Relaxed surfaces of Na4CrSbO6 (C2)

Miller indices refer to the conventional cell with roughly a = 5.4 Å, b = 9.3 Å, c = 5.6 Å, beta = 108.8°. A slab's termination, or an adsorbate's site, needn't be the most stable one. Unless it was free, the lattice is the bulk crystal's, which may come from another functional.

A (131) slab (10 Cr, 40 Na, 60 O and 10 Sb atoms), relaxed in r2SCAN+U with the first 24 atoms held:
120
Lattice="9.3221 0 0 -3.1681 12.9395 0 0 0 24.2026" pbc="T T F"
O 1.411 1.789 11.879
O 4.873 1.804 11.904
O -1.372 8.274 11.904
O 4.488 8.259 11.879
Na 0.006 0.006 12.05
Na 3.083 6.476 12.05
Na 6.226 0.011 12.058
O 7.778 1.971 12.146
Cr 0.023 3.272 12.096
Na 3.135 3.276 12.103
Sb 6.244 3.278 12.105
O 7.779 4.583 12.058
Na -0.019 6.481 12.058
O 1.532 8.44 12.146
Sb -0.001 9.747 12.105
Cr 3.1 9.741 12.096
Na 6.212 9.746 12.103
O 1.534 11.053 12.058
Na 3.198 0.087 12.171
Na 6.275 6.557 12.171
O 4.876 4.744 12.302
O 1.412 4.763 12.324
O -1.37 11.214 12.302
O 4.489 11.233 12.324
Na 3.097 0.242 7.409
O -1.271 5.341 7.38
Na 6.174 6.712 7.409
O 1.806 11.811 7.38
O 7.736 1.516 7.488
Na -0.031 3.425 7.483
Na 3.067 3.47 7.493
Na 6.138 3.639 7.459
O 4.39 5.303 7.468
O 1.491 7.986 7.488
Na 3.046 9.895 7.483
Na 6.145 9.94 7.493
Na -0.107 10.108 7.459
O -1.855 11.773 7.468
O 1.536 5.392 7.696
O 4.613 11.862 7.696
Cr 0.053 0.149 7.787
Sb 6.272 0.235 7.805
O 4.906 1.704 7.827
Cr 3.13 6.618 7.787
Sb 0.027 6.704 7.805
O -1.339 8.173 7.827
O 1.388 1.71 7.877
O 4.465 8.179 7.877
O 0.175 0.307 9.725
O 6.105 0.285 9.749
O -0.141 6.755 9.749
O 3.252 6.777 9.725
O 3.13 3.08 9.806
Na 4.658 4.98 9.793
Na 7.711 4.966 9.8
O 6.207 9.549 9.806
Na -1.587 11.449 9.793
Na 1.466 11.435 9.8
O 3.127 0.468 9.893
Sb 1.597 1.777 9.865
Cr 4.675 1.781 9.873
Na 7.802 1.829 9.855
O 6.204 6.938 9.893
Sb 4.674 8.246 9.865
Cr -1.57 8.251 9.873
Na 1.557 8.299 9.855
Na 1.64 5.003 9.978
Na 4.717 11.473 9.978
O 0.221 3.24 10.064
O 6.069 3.259 10.085
O -0.177 9.729 10.085
O 3.298 9.71 10.064
O 0.217 3.3 14.141
O 6.066 3.304 14.111
O -0.179 9.774 14.111
O 3.294 9.77 14.141
Na 1.522 1.506 14.313
Na 4.659 1.562 14.252
Cr 4.669 4.77 14.319
O 3.116 6.075 14.312
Na -1.586 8.032 14.252
Na 4.599 7.975 14.313
Cr -1.576 11.239 14.319
O 6.193 12.545 14.312
Na 7.866 1.596 14.426
O 3.127 3.463 14.401
Na 7.803 4.724 14.353
Sb 1.587 4.764 14.351
Na 1.621 8.066 14.426
O 6.204 9.933 14.401
Na 1.558 11.194 14.353
Sb 4.664 11.234 14.351
O 0.178 6.229 14.476
O 6.1 6.278 14.461
O -0.146 12.748 14.461
O 3.255 12.699 14.476
O 1.367 4.812 16.338
O 4.444 11.282 16.338
O 4.886 4.858 16.367
Sb 6.263 6.322 16.415
Cr 0.048 6.394 16.405
O -1.359 11.328 16.367
Sb 0.018 12.791 16.415
Cr 3.125 12.864 16.405
O 4.704 1.158 16.501
O -1.541 7.628 16.501
Na 6.201 3.016 16.638
Na -0.044 9.486 16.638
O 7.56 1.252 16.702
Na 3.181 3.142 16.719
O 7.725 5.04 16.716
O 1.315 7.722 16.702
Na 6.258 9.612 16.719
O 1.48 11.509 16.716
Na -0.103 3.024 16.785
Na 3.089 6.332 16.797
Na 2.974 9.494 16.785
Na 6.166 12.802 16.797
O 1.912 1.201 16.883
O 4.989 7.671 16.883

A (10-1) slab (10 Cr, 40 Na, 60 O and 10 Sb atoms), relaxed in r2SCAN+U:
120
Lattice="11.3286 0 0 -3.9989 10.5993 0 0 0 24.27" pbc="T T F"
O 8.418 1.612 7.368
Na 1.521 4.718 7.405
O 0.755 6.912 7.368
Na 5.186 10.018 7.405
Na 2.28 0.279 7.472
O 4.661 1.021 7.515
Na -0.333 1.971 7.47
O 3.789 4.87 7.489
Na 5.945 5.579 7.472
O 8.326 6.321 7.515
Na 3.331 7.27 7.47
O 7.454 10.169 7.489
Na 8.386 3.895 7.556
Na 0.723 9.194 7.556
O 6.096 3.184 7.71
O -1.568 8.484 7.71
Sb 6.595 1.24 7.83
Cr 4.072 3.076 7.81
Sb -1.069 6.54 7.83
Cr 7.737 8.375 7.81
O 2.098 2.536 7.891
O -0.786 4.554 7.858
O 5.763 7.836 7.891
O 2.879 9.853 7.858
O 3.882 3.01 9.742
O 7.547 8.31 9.742
Na 0.002 0.001 9.835
O 6.699 1.106 9.776
O -0.127 2.404 9.795
Na 3.667 5.301 9.835
O -0.965 6.405 9.776
O 3.538 7.704 9.795
Na 4.42 0.811 9.883
Na 8.952 1.663 9.882
Sb 1.884 2.606 9.874
Na 6.255 3.614 9.913
Cr -0.653 4.36 9.898
O 1.373 4.558 9.904
Na 8.085 6.11 9.883
Na 1.288 6.963 9.882
Sb 5.549 7.906 9.874
Na -1.409 8.914 9.913
Cr 3.012 9.66 9.898
O 5.037 9.858 9.904
O 2.177 0.628 10.104
O 8.696 3.935 10.122
O 5.842 5.928 10.104
O 1.032 9.234 10.122
O 2.019 2.516 11.887
O -0.811 4.445 11.925
O 5.684 7.816 11.887
O 2.854 9.745 11.925
Cr 2.311 0.513 12.135
Na 6.655 1.426 12.135
Na -0.219 2.262 12.135
Na 4.239 3.096 12.135
O 6.543 3.836 12.11
Sb 8.556 4.029 12.135
Na 1.568 4.944 12.135
Cr 5.976 5.813 12.135
Na -1.009 6.726 12.135
Na 3.446 7.562 12.135
Na 7.904 8.396 12.135
O -1.12 9.136 12.11
Sb 0.892 9.328 12.135
Na 5.233 10.243 12.135
O 4.36 0.68 12.16
O 8.025 5.979 12.16
O 8.859 2.046 12.345
O 1.195 7.346 12.345
O 0.334 0.079 12.382
O 3.999 5.379 12.382
O 8.693 3.931 14.148
O 1.029 9.231 14.148
O 2.156 0.598 14.165
O 5.821 5.897 14.165
Sb 0.202 0.173 14.396
Na 4.467 1.028 14.357
Cr 8.994 1.928 14.373
Na 1.975 2.854 14.434
Na 6.442 3.734 14.387
Na -0.42 4.493 14.388
O 1.861 5.262 14.365
Sb 3.867 5.473 14.396
Na 8.131 6.328 14.357
Cr 1.33 7.228 14.373
Na 5.64 8.154 14.434
Na -1.222 9.034 14.387
Na 3.245 9.792 14.388
O 5.525 10.562 14.365
O 6.971 1.498 14.494
O -0.319 2.127 14.474
O 4.195 3.461 14.527
O -0.693 6.798 14.494
O 3.346 7.426 14.474
O 7.859 8.761 14.527
Sb 6.808 1.547 16.439
O 8.766 1.984 16.412
O 4.008 5.299 16.378
Sb -0.856 6.847 16.439
O 1.102 7.284 16.412
O -3.655 10.598 16.378
Cr 4.2 3.26 16.46
Cr 7.865 8.559 16.46
O 4.813 1.328 16.559
O 8.478 6.628 16.559
Na 8.621 4.234 16.714
Na 0.958 9.534 16.714
Na 2.519 0.625 16.798
Na 0.015 2.473 16.8
O 2.421 2.892 16.781
O 6.329 3.434 16.755
Na 6.184 5.925 16.798
Na 3.68 7.773 16.8
O 6.086 8.192 16.781
O -1.334 8.734 16.755
O -0.56 5.01 16.902
Na 1.763 5.067 16.865
O 3.105 10.31 16.902
Na 5.428 10.367 16.865
